Relaxed structures from a DFT study of a proton bound to O at the 180° domain wall on (11-20) in wurtzite ZnO

They can include metastable forms and reference structures, such as a clean host or a free molecule. Learned potentials proposed many of the starting structures, and made any amorphous part.

The defect with the wall at one place (HO120Zn120, charge +1), relaxed in r2SCAN+rVV10:
241
Lattice="10.3901 0 0 0 11.1751 0 -0.0021 2.7935 24.3539" pbc="T T T"
O 2.767 3.077 0.859
Zn 4.795 3.09 0.874
O 7.963 3.075 0.857
Zn 9.991 3.089 0.871
O 0.169 4.933 0.859
Zn 2.197 4.92 0.873
O 5.368 4.932 0.863
Zn 7.395 4.919 0.873
O 2.768 8.665 0.857
Zn 4.795 8.679 0.871
O 7.963 8.663 0.857
Zn 9.99 8.677 0.87
O 0.17 10.521 0.858
Zn 2.197 10.509 0.871
O 5.367 10.521 0.859
Zn 7.394 10.508 0.871
O 2.788 0.283 2.462
Zn 4.758 0.282 2.458
O 7.983 0.282 2.463
Zn 9.953 0.282 2.458
O 0.19 2.139 2.463
Zn 2.16 2.14 2.458
O 5.386 2.139 2.464
Zn 7.356 2.14 2.458
O 2.788 5.871 2.463
Zn 4.758 5.87 2.46
O 7.983 5.87 2.464
Zn 9.953 5.87 2.459
O 0.19 7.727 2.461
Zn 2.16 7.728 2.456
O 5.386 7.727 2.46
Zn 7.356 7.727 2.456
O 2.785 3.073 4.072
Zn 4.755 3.078 4.07
O 7.98 3.073 4.072
Zn 9.949 3.077 4.07
O 0.188 4.936 4.072
Zn 2.157 4.932 4.07
O 5.383 4.936 4.072
Zn 7.352 4.931 4.071
O 2.785 8.661 4.07
Zn 4.754 8.666 4.066
O 7.98 8.66 4.071
Zn 9.949 8.665 4.068
O 0.188 10.524 4.072
Zn 2.157 10.52 4.069
O 5.383 10.524 4.072
Zn 7.352 10.519 4.07
O 0.189 2.139 5.681
Zn 2.159 2.14 5.682
O 5.385 2.139 5.68
Zn 7.355 2.139 5.683
O 2.787 5.87 5.68
Zn 4.757 5.87 5.681
O 7.982 5.869 5.682
Zn 9.952 5.869 5.683
O 0.188 7.726 5.679
Zn 2.158 7.727 5.679
O 5.385 7.726 5.675
Zn 7.355 7.727 5.681
O 2.787 11.458 5.68
Zn 4.757 11.458 5.681
O 7.982 11.457 5.681
Zn 9.952 11.457 5.683
O 2.765 3.075 7.286
Zn 4.793 3.089 7.267
O 7.961 3.073 7.287
Zn 9.988 3.088 7.27
O 0.169 4.932 7.285
Zn 2.196 4.919 7.268
O 5.365 4.932 7.281
Zn 7.392 4.917 7.269
O 2.764 8.665 7.281
Zn 4.791 8.68 7.257
O 7.961 8.663 7.285
Zn 9.988 8.679 7.265
O 0.168 10.522 7.288
Zn 2.195 10.509 7.269
O 5.364 10.522 7.285
Zn 7.391 10.507 7.27
Zn 2.803 2.124 8.995
O 4.831 2.14 8.993
Zn 7.998 2.123 8.997
O 10.027 2.142 8.998
Zn 0.208 5.882 8.993
O 2.236 5.869 8.994
Zn 5.4 5.885 8.986
O 7.429 5.867 8.997
Zn 2.803 7.713 8.987
O 4.832 7.728 8.982
Zn 8 7.708 8.99
O 10.028 7.726 8.991
Zn 0.208 11.474 8.996
O 2.237 11.454 8.997
Zn 5.399 11.473 8.992
O 7.429 11.454 8.998
Zn 0.256 3.081 10.579
O 2.225 3.075 10.602
Zn 5.449 3.08 10.574
O 7.42 3.075 10.604
Zn 2.855 4.929 10.574
O 4.825 4.937 10.595
Zn 8.047 4.93 10.58
O 10.017 4.939 10.604
Zn 0.253 8.667 10.565
O 2.223 8.664 10.598
Zn 5.466 8.668 10.55
O 7.434 8.659 10.605
Zn 2.856 10.521 10.582
O 4.828 10.519 10.604
Zn 8.05 10.522 10.581
O 10.021 10.523 10.605
Zn 2.863 2.141 12.201
O 4.833 2.149 12.202
Zn 8.059 2.143 12.202
O 10.029 2.152 12.211
Zn 0.266 5.867 12.198
O 2.234 5.863 12.206
Zn 5.485 5.861 12.185
O 7.452 5.869 12.22
Zn 2.872 7.71 12.17
O 4.839 7.716 12.172
Zn 8.076 7.726 12.201
O 10.048 7.74 12.222
Zn 0.264 11.473 12.194
O 2.233 11.454 12.208
Zn 5.477 11.477 12.184
O 7.445 11.451 12.216
Zn 0.393 8.726 13.717
Zn 5.387 8.729 13.71
Zn 0.269 3.064 13.817
O 2.24 3.067 13.827
Zn 5.479 3.054 13.808
O 7.449 3.074 13.828
Zn 2.872 4.917 13.788
O 4.841 4.919 13.789
Zn 8.079 4.931 13.818
O 10.053 4.947 13.837
O 2.343 8.659 13.831
O 7.408 8.678 13.799
Zn 8.081 10.532 13.822
O 10.055 10.522 13.829
Zn 2.876 10.566 13.821
O 4.845 10.575 13.825
Zn 8.069 2.146 15.443
Zn 2.879 2.154 15.443
O 4.851 2.161 15.443
O 10.04 2.15 15.443
Zn 5.383 5.74 15.443
Zn 0.388 5.757 15.443
O 7.406 5.829 15.442
O 2.341 5.872 15.442
Zn 2.971 7.732 15.443
O 5.006 7.736 15.443
Zn 7.256 7.729 15.443
H 9.328 7.75 15.439
O 10.294 7.741 15.442
O 7.46 11.448 15.442
Zn 0.276 11.469 15.443
O 2.246 11.464 15.442
Zn 5.491 11.48 15.443
O 10.054 4.947 17.048
Zn 0.27 3.064 17.068
O 2.241 3.068 17.058
Zn 5.48 3.054 17.077
O 7.45 3.074 17.057
Zn 2.873 4.918 17.096
O 4.842 4.919 17.096
Zn 8.08 4.932 17.066
O 2.343 8.66 17.053
O 7.409 8.679 17.087
Zn 8.082 10.533 17.063
O 10.056 10.523 17.056
Zn 2.877 10.567 17.063
O 4.846 10.575 17.06
Zn 0.392 8.726 17.166
Zn 5.387 8.73 17.174
Zn 2.864 2.144 18.687
O 4.835 2.149 18.683
Zn 8.06 2.146 18.686
O 10.031 2.152 18.675
Zn 0.267 5.866 18.689
O 2.236 5.865 18.679
Zn 5.486 5.859 18.702
O 7.454 5.871 18.664
Zn 2.873 7.713 18.716
O 4.841 7.715 18.712
Zn 8.077 7.73 18.687
O 10.05 7.739 18.663
Zn 0.265 11.472 18.693
O 2.235 11.456 18.676
Zn 5.478 11.476 18.704
O 7.447 11.454 18.669
Zn 0.263 3.081 20.299
O 2.232 3.074 20.286
Zn 5.456 3.08 20.305
O 7.426 3.075 20.285
Zn 2.862 4.931 20.304
O 4.832 4.94 20.295
Zn 8.055 4.933 20.298
O 10.024 4.942 20.285
Zn 0.26 8.667 20.313
O 2.229 8.663 20.29
Zn 5.472 8.667 20.328
O 7.44 8.659 20.284
Zn 2.863 10.523 20.296
O 4.834 10.522 20.284
Zn 8.057 10.524 20.297
O 10.027 10.526 20.283
Zn 0.252 5.869 21.917
O 2.222 5.871 21.897
Zn 5.446 5.871 21.924
O 7.416 5.87 21.894
Zn 2.848 7.728 21.921
O 4.818 7.728 21.909
Zn 8.044 7.725 21.92
O 10.014 7.726 21.899
Zn 0.252 11.461 21.913
O 2.222 11.457 21.893
Zn 5.445 11.46 21.916
O 7.415 11.457 21.892
Zn 2.847 13.315 21.914
O 4.817 13.315 21.898
Zn 8.042 13.315 21.912
O 10.013 13.317 21.893
Zn 0.203 3.089 23.5
O 2.231 3.075 23.5
Zn 5.399 3.089 23.502
O 7.428 3.074 23.5
Zn 2.801 4.919 23.502
O 4.83 4.933 23.506
Zn 7.997 4.918 23.5
O 10.025 4.934 23.501
Zn 0.203 8.68 23.505
O 2.231 8.665 23.504
Zn 5.399 8.681 23.511
O 7.428 8.664 23.503
Zn 2.8 10.509 23.5
O 4.829 10.523 23.501
Zn 7.996 10.508 23.498
O 10.025 10.523 23.498

The defect with the wall at one place (HO120Zn120, charge +1), relaxed in r2SCAN+rVV10:
241
Lattice="10.3901 0 0 0 11.1751 0 -0.0021 2.7935 24.3539" pbc="T T T"
Zn 4.824 8.679 0.847
O 5.391 10.523 0.843
Zn 7.421 10.508 0.848
O 2.795 3.074 0.859
Zn 4.824 3.092 0.853
O 7.987 3.074 0.858
Zn 10.016 3.093 0.857
O 0.196 4.936 0.859
Zn 2.225 4.918 0.858
O 5.392 4.935 0.854
Zn 7.421 4.918 0.856
O 2.795 8.661 0.858
O 7.988 8.664 0.855
Zn 10.016 8.676 0.854
O 0.196 10.52 0.853
Zn 2.223 10.503 0.851
Zn 4.758 0.287 2.411
Zn 9.971 0.287 2.427
Zn 2.173 2.141 2.442
Zn 7.368 2.141 2.443
Zn 4.774 5.875 2.435
Zn 9.968 5.875 2.441
Zn 2.176 7.725 2.441
Zn 7.369 7.723 2.436
O 8.001 0.283 2.459
O 0.203 2.142 2.466
O 5.396 2.139 2.465
O 2.804 5.87 2.465
O 7.998 5.869 2.463
O 0.206 7.733 2.465
O 5.399 7.731 2.456
O 2.79 11.454 2.465
Zn 4.747 3.096 4.045
Zn 4.739 8.655 4.046
O 5.385 10.51 4.033
Zn 7.352 10.504 4.032
O 2.779 3.071 4.077
O 7.99 3.073 4.069
Zn 9.96 3.092 4.056
O 0.195 4.946 4.072
Zn 2.164 4.937 4.063
O 5.39 4.944 4.063
Zn 7.36 4.935 4.062
O 2.771 8.663 4.081
O 7.99 8.657 4.067
Zn 9.958 8.661 4.06
O 0.176 10.534 4.083
Zn 2.148 10.521 4.061
Zn 7.35 7.711 5.649
Zn 4.837 11.524 5.571
Zn 9.833 11.519 5.58
O 0.168 2.141 5.69
Zn 2.142 2.152 5.682
O 5.379 2.194 5.686
Zn 7.348 2.185 5.682
Zn 4.744 5.848 5.668
O 2.774 5.868 5.689
O 7.982 5.862 5.688
Zn 9.954 5.858 5.678
O 0.17 7.741 5.698
Zn 2.144 7.725 5.679
O 5.382 7.713 5.65
O 2.816 11.473 5.658
O 7.882 11.453 5.693
O 2.762 3.067 7.303
Zn 4.731 3.099 7.303
O 7.976 3.083 7.304
Zn 9.946 3.088 7.304
O 0.182 4.944 7.304
Zn 2.154 4.94 7.304
Zn 7.344 4.948 7.303
O 5.371 4.955 7.304
Zn 4.839 8.534 7.304
O 2.816 8.623 7.303
Zn 9.834 8.551 7.304
O 7.882 8.666 7.304
H 0.895 10.544 7.315
Zn 2.966 10.522 7.301
O 5.217 10.529 7.303
Zn 7.252 10.526 7.303
O 10.319 10.534 7.306
O 0.166 2.141 8.918
Zn 2.139 2.152 8.923
O 5.375 2.193 8.921
Zn 7.344 2.186 8.924
Zn 4.742 5.847 8.938
O 2.772 5.868 8.918
O 7.98 5.862 8.919
Zn 9.951 5.858 8.929
O 0.168 7.741 8.91
Zn 2.142 7.726 8.927
O 2.812 11.472 8.946
O 7.877 11.454 8.915
O 5.38 7.712 8.957
Zn 7.348 7.712 8.957
Zn 4.834 11.523 9.034
Zn 9.827 11.521 9.029
O 2.774 3.072 10.529
O 7.986 3.075 10.537
O 0.19 4.945 10.536
Zn 2.161 4.94 10.546
O 5.386 4.942 10.544
Zn 7.357 4.938 10.548
O 2.767 8.664 10.526
O 7.985 8.658 10.54
O 0.171 10.533 10.524
Zn 2.144 10.523 10.547
Zn 4.743 3.094 10.565
Zn 9.957 3.091 10.554
Zn 4.735 8.653 10.563
Zn 9.954 8.659 10.55
O 5.379 10.509 10.573
Zn 7.348 10.506 10.578
O 0.194 2.144 12.144
O 5.387 2.14 12.145
O 2.795 5.868 12.146
O 7.989 5.868 12.147
O 0.196 7.735 12.146
O 2.781 11.452 12.144
Zn 2.163 2.142 12.157
Zn 7.358 2.141 12.157
Zn 4.765 5.874 12.166
Zn 9.958 5.874 12.16
Zn 2.166 7.726 12.159
O 5.389 7.734 12.155
Zn 7.358 7.724 12.165
Zn 4.749 11.461 12.189
O 7.992 11.456 12.152
Zn 9.961 11.46 12.175
O 2.805 3.075 13.753
Zn 4.776 3.078 13.777
O 7.998 3.075 13.754
Zn 9.969 3.079 13.774
O 0.208 4.935 13.754
Zn 2.178 4.933 13.773
O 5.403 4.933 13.759
Zn 7.374 4.933 13.775
O 2.804 8.663 13.755
Zn 4.775 8.664 13.784
O 7.998 8.665 13.758
Zn 9.968 8.662 13.778
O 0.207 10.519 13.761
Zn 2.177 10.519 13.78
O 5.403 10.521 13.77
Zn 7.373 10.522 13.782
O 0.196 2.142 15.359
Zn 2.224 2.127 15.359
O 5.391 2.142 15.362
Zn 7.42 2.127 15.361
O 2.793 5.868 15.361
Zn 4.821 5.883 15.363
O 7.989 5.869 15.361
Zn 10.018 5.883 15.361
O 0.196 7.727 15.362
Zn 2.224 7.711 15.361
O 5.391 7.726 15.367
Zn 7.419 7.712 15.364
O 2.793 11.457 15.363
Zn 4.822 11.474 15.372
O 7.99 11.459 15.365
Zn 10.018 11.473 15.366
Zn 0.232 3.09 17.084
O 2.259 3.075 17.071
Zn 5.428 3.091 17.086
O 7.455 3.077 17.072
Zn 2.828 4.92 17.086
O 4.856 4.934 17.074
Zn 8.025 4.921 17.086
O 10.053 4.934 17.073
Zn 0.232 8.676 17.086
O 2.259 8.662 17.072
Zn 5.428 8.677 17.089
O 7.455 8.664 17.074
Zn 2.827 10.507 17.088
O 4.855 10.52 17.078
Zn 8.025 10.508 17.088
O 10.053 10.52 17.074
Zn 0.269 5.87 18.673
O 2.239 5.87 18.677
Zn 5.464 5.87 18.673
O 7.434 5.87 18.677
Zn 2.866 7.727 18.673
O 4.836 7.726 18.679
Zn 8.062 7.727 18.673
O 10.032 7.727 18.678
Zn 0.269 11.457 18.674
O 2.239 11.458 18.678
Zn 5.465 11.458 18.675
O 7.435 11.458 18.678
Zn 2.866 13.315 18.671
O 4.837 13.314 18.675
Zn 8.062 13.315 18.671
O 10.032 13.314 18.676
Zn 0.273 3.078 20.283
O 2.242 3.073 20.285
Zn 5.468 3.078 20.281
O 7.437 3.073 20.285
Zn 2.87 4.932 20.285
O 4.84 4.937 20.287
Zn 8.066 4.932 20.285
O 10.035 4.936 20.287
Zn 0.273 8.665 20.285
O 2.242 8.66 20.287
Zn 5.468 8.665 20.285
O 7.437 8.661 20.287
Zn 2.87 10.519 20.286
O 4.839 10.524 20.287
Zn 8.065 10.519 20.285
O 10.035 10.524 20.287
Zn 0.27 5.87 21.898
O 2.24 5.869 21.896
Zn 5.465 5.871 21.896
O 7.435 5.871 21.895
Zn 2.867 7.727 21.898
O 4.837 7.727 21.895
Zn 8.063 7.728 21.897
O 10.033 7.727 21.896
Zn 0.27 11.457 21.898
O 2.24 11.457 21.897
Zn 5.465 11.457 21.896
O 7.435 11.458 21.895
Zn 2.867 13.314 21.896
O 4.837 13.314 21.89
Zn 8.064 13.315 21.894
O 10.034 13.314 21.894
Zn 0.234 3.091 23.48
O 2.261 3.075 23.5
Zn 5.431 3.093 23.473
O 7.458 3.077 23.496
Zn 2.83 4.92 23.485
O 4.858 4.935 23.5
Zn 8.027 4.922 23.484
O 10.054 4.935 23.503
Zn 0.233 8.676 23.485
O 2.26 8.661 23.502
Zn 5.429 8.677 23.482
O 7.456 8.663 23.501
Zn 2.83 10.505 23.484
O 4.857 10.52 23.496
Zn 8.026 10.507 23.483
O 10.053 10.52 23.5

The defect with the wall at one place (HO120Zn120, charge +1), relaxed in r2SCAN+rVV10:
241
Lattice="10.3901 0 0 0 11.1751 0 -0.0021 2.7935 24.3539" pbc="T T T"
O 2.778 3.078 0.853
Zn 4.806 3.09 0.858
O 7.974 3.077 0.854
Zn 10.001 3.089 0.86
O 0.181 4.933 0.856
Zn 2.209 4.921 0.862
O 5.377 4.933 0.856
Zn 7.405 4.921 0.862
O 2.778 8.664 0.856
Zn 4.806 8.676 0.863
O 7.973 8.664 0.855
Zn 10.001 8.676 0.862
O 0.18 10.52 0.856
Zn 2.208 10.508 0.863
O 5.377 10.519 0.856
Zn 7.405 10.508 0.862
Zn 4.767 0.282 2.447
Zn 9.962 0.281 2.449
Zn 2.169 2.14 2.445
Zn 7.366 2.139 2.447
Zn 4.767 5.87 2.448
Zn 9.962 5.869 2.449
Zn 2.169 7.728 2.449
Zn 7.365 7.727 2.449
O 2.797 0.283 2.46
O 7.992 0.282 2.46
O 0.199 2.139 2.458
O 5.396 2.138 2.453
O 2.797 5.871 2.46
O 7.992 5.87 2.46
O 0.199 7.727 2.46
O 5.395 7.727 2.46
Zn 4.761 3.08 4.049
O 2.792 3.074 4.065
O 7.987 3.073 4.069
Zn 9.956 3.079 4.057
O 0.195 4.937 4.071
Zn 2.164 4.933 4.061
O 5.389 4.938 4.069
Zn 7.358 4.932 4.061
O 2.792 8.66 4.07
Zn 4.761 8.664 4.06
O 7.987 8.659 4.071
Zn 9.956 8.664 4.061
O 0.196 10.523 4.069
Zn 2.165 10.519 4.06
O 5.389 10.523 4.066
Zn 7.358 10.517 4.06
O 0.194 2.14 5.675
Zn 2.163 2.139 5.666
O 5.391 2.139 5.663
Zn 7.361 2.138 5.673
O 2.793 5.869 5.679
Zn 4.763 5.872 5.675
O 7.987 5.867 5.679
Zn 9.957 5.871 5.675
O 0.195 7.727 5.679
Zn 2.166 7.727 5.675
O 5.388 7.728 5.678
Zn 7.358 7.725 5.675
O 2.792 11.458 5.679
Zn 4.763 11.457 5.671
O 7.988 11.457 5.676
Zn 9.956 11.458 5.669
Zn 4.789 3.099 7.229
O 2.764 3.079 7.276
O 7.969 3.067 7.287
Zn 9.99 3.091 7.253
O 0.166 4.936 7.289
Zn 2.194 4.925 7.263
O 5.374 4.935 7.284
Zn 7.403 4.915 7.264
O 2.767 8.665 7.283
Zn 4.794 8.686 7.257
O 7.964 8.658 7.284
Zn 9.99 8.679 7.26
O 0.163 10.527 7.285
Zn 2.189 10.505 7.256
O 5.38 10.524 7.274
Zn 7.405 10.504 7.26
Zn 2.818 2.107 8.964
O 4.843 2.127 8.954
Zn 8.018 2.119 8.991
O 10.048 2.152 9.002
Zn 0.205 5.902 8.987
O 2.233 5.87 8.993
Zn 5.422 5.908 8.975
O 7.45 5.862 8.996
Zn 2.807 7.716 8.991
O 4.836 7.739 8.986
Zn 8.005 7.713 8.993
O 10.033 7.742 8.995
Zn 0.204 11.47 8.991
O 2.23 11.453 8.991
Zn 5.429 11.464 8.981
O 7.457 11.45 9
Zn 0.379 3.143 10.482
Zn 5.377 3.147 10.477
O 2.328 3.072 10.607
O 7.395 3.091 10.572
Zn 8.069 4.942 10.59
O 10.042 4.935 10.606
Zn 2.863 4.976 10.59
O 4.832 4.987 10.601
Zn 5.466 8.645 10.579
Zn 0.257 8.656 10.589
O 2.227 8.656 10.605
O 7.435 8.658 10.606
Zn 2.857 10.503 10.558
O 4.825 10.505 10.567
Zn 8.064 10.512 10.588
O 10.037 10.534 10.617
Zn 2.966 2.143 12.216
O 4.999 2.149 12.215
Zn 7.246 2.136 12.215
H 9.321 2.176 12.227
O 10.287 2.159 12.216
Zn 0.271 5.884 12.218
O 2.24 5.875 12.216
Zn 5.486 5.895 12.218
O 7.454 5.858 12.216
Zn 2.873 7.739 12.218
O 4.844 7.75 12.218
Zn 8.063 7.729 12.219
O 10.033 7.739 12.218
Zn 5.374 11.329 12.219
Zn 0.38 11.351 12.218
O 7.396 11.412 12.216
O 2.332 11.46 12.217
O 2.343 3.072 13.828
Zn 8.08 4.944 13.835
O 10.053 4.935 13.831
Zn 2.875 4.98 13.837
O 4.844 4.987 13.834
Zn 0.267 8.653 13.841
O 2.237 8.655 13.833
O 7.446 8.661 13.831
Zn 8.076 10.519 13.838
O 10.05 10.536 13.822
Zn 0.393 3.14 13.941
Zn 5.385 3.142 13.946
O 7.408 3.09 13.857
Zn 5.477 8.641 13.851
Zn 2.868 10.505 13.869
O 4.837 10.506 13.871
O 10.051 2.152 15.436
O 7.448 5.865 15.442
O 10.031 7.739 15.449
O 7.454 11.458 15.438
Zn 2.874 2.125 15.49
O 4.842 2.127 15.486
Zn 8.078 2.142 15.458
Zn 0.265 5.885 15.467
O 2.236 5.868 15.45
Zn 5.478 5.888 15.477
Zn 2.864 7.732 15.46
O 4.835 7.735 15.458
Zn 8.06 7.734 15.459
Zn 5.486 11.446 15.475
Zn 0.267 11.453 15.463
O 2.236 11.452 15.453
Zn 0.262 3.077 17.088
O 2.233 3.076 17.064
Zn 5.475 3.077 17.103
O 7.444 3.072 17.056
Zn 2.865 4.938 17.071
O 4.838 4.932 17.058
Zn 8.06 4.938 17.072
O 10.031 4.937 17.058
Zn 0.265 8.666 17.075
O 2.235 8.663 17.061
Zn 5.458 8.665 17.081
O 7.43 8.663 17.059
Zn 2.865 10.521 17.079
O 4.835 10.526 17.069
Zn 8.057 10.522 17.073
O 10.027 10.528 17.059
Zn 2.857 2.143 18.69
Zn 0.261 5.87 18.683
O 2.232 5.867 18.671
Zn 5.454 5.869 18.686
O 7.425 5.868 18.669
Zn 2.856 7.729 18.684
O 4.827 7.728 18.676
Zn 8.051 7.73 18.682
O 10.023 7.73 18.671
Zn 0.261 11.453 18.686
O 2.232 11.457 18.674
Zn 5.454 11.455 18.693
O 7.426 11.456 18.671
O 4.828 13.316 18.685
Zn 8.053 13.315 18.688
O 10.024 13.314 18.676
Zn 0.256 3.077 20.295
O 2.226 3.075 20.288
Zn 5.452 3.078 20.302
O 7.422 3.075 20.285
Zn 2.854 4.935 20.291
O 4.824 4.936 20.285
Zn 8.049 4.935 20.289
O 10.019 4.936 20.282
Zn 0.256 8.662 20.291
O 2.226 8.661 20.284
Zn 5.452 8.662 20.293
O 7.422 8.661 20.283
Zn 2.853 10.521 20.293
O 4.823 10.521 20.29
Zn 8.049 10.521 20.291
O 10.019 10.522 20.285
Zn 0.25 5.87 21.905
O 2.221 5.871 21.893
Zn 5.446 5.87 21.905
O 7.417 5.87 21.892
Zn 2.848 7.728 21.906
O 4.818 7.726 21.895
Zn 8.043 7.728 21.905
O 10.014 7.726 21.894
Zn 0.25 11.456 21.906
O 2.221 11.458 21.895
Zn 5.446 11.456 21.909
O 7.417 11.458 21.893
Zn 2.848 13.315 21.908
O 4.818 13.313 21.899
Zn 8.043 13.315 21.907
O 10.014 13.313 21.895
Zn 0.211 3.088 23.493
O 2.238 3.077 23.5
Zn 5.406 3.089 23.495
O 7.434 3.077 23.499
Zn 2.808 4.921 23.49
O 4.836 4.932 23.496
Zn 8.004 4.921 23.491
O 10.032 4.933 23.497
Zn 0.211 8.676 23.492
O 2.239 8.664 23.498
Zn 5.407 8.676 23.493
O 7.434 8.664 23.498
Zn 2.808 10.508 23.493
O 4.836 10.519 23.5
Zn 8.004 10.508 23.492
O 10.032 10.52 23.499
